Relaxed crystal structures

Sc2MgCo2 (P4/mbm), relaxed in PBE:
{"group": "P4/mbm", "cell": {"a": 7.27, "c": 3.17}, "sites": [["Sc", "4g", 0.1545, 0.6545, 0], ["Mg", "2b", 0, 0, 0.5], ["Co", "4h", 0.3601, 0.8601, 0.5]]}

Sc2MgNi2 (P4/mbm), relaxed in PBE:
{"group": "P4/mbm", "cell": {"a": 7.214, "c": 3.337}, "sites": [["Sc", "4g", 0.1622, 0.6622, 0], ["Mg", "2b", 0, 0, 0.5], ["Ni", "4h", 0.3707, 0.8707, 0.5]]}

Sc2MgZn2 (P4/mbm), relaxed in PBE:
{"group": "P4/mbm", "cell": {"a": 7.435, "c": 3.608}, "sites": [["Sc", "4g", 0.1665, 0.6665, 0], ["Mg", "2b", 0, 0, 0.5], ["Zn", "4h", 0.3721, 0.8721, 0.5]]}

MgZr2Be2 (P4/mbm), relaxed in PBE:
{"group": "P4/mbm", "cell": {"a": 7.089, "c": 3.356}, "sites": [["Zr", "4g", 0.1782, 0.6782, 0], ["Mg", "2b", 0, 0, 0.5], ["Be", "4h", 0.3888, 0.8888, 0.5]]}
